Relaxed crystal structures

Sm2B4O9 (P-1), relaxed in r2SCAN:
{"group": "P-1", "cell": {"a": 6.224, "b": 6.523, "c": 7.564, "alpha": 102.17, "beta": 96.96, "gamma": 102.6}, "sites": [["Sm", "2i", 0.0463, 0.0925, 0.2835], ["Sm", "2i", 0.3869, 0.6773, 0.3571], ["B", "2i", 0.1254, 0.3565, 0.6528], ["B", "2i", 0.1619, 0.6764, 0.9249], ["B", "2i", 0.2283, 0.3343, 0.9803], ["B", "2i", 0.4948, 0.1509, 0.1879], ["O", "2i", 0.0062, 0.7835, 0.0168], ["O", "2i", 0.0412, 0.535, 0.7489], ["O", "2i", 0.0761, 0.815, 0.4409], ["O", "2i", 0.2603, 0.2636, 0.7916], ["O", "2i", 0.2725, 0.5672, 0.0368], ["O", "2i", 0.2775, 0.4066, 0.5269], ["O", "2i", 0.3144, 0.861, 0.8804], ["O", "2i", 0.3589, 0.2813, 0.1392], ["O", "2i", 0.4348, 0.0507, 0.322]]}

Ba4Sb2O9 (P63/m), relaxed in r2SCAN:
{"group": "P6_3/m", "cell": {"a": 6.106, "c": 16.476}, "sites": [["Ba", "2a", 0, 0, 0.25], ["Ba", "2b", 0, 0, 0], ["Ba", "4f", "1/3", "2/3", 0.1258], ["Sb", "4f", "1/3", "2/3", 0.6613], ["O", "6h", 0.4782, 0.0496, 0.25], ["O", "12i", 0.1103, 0.3528, 0.6071]]}
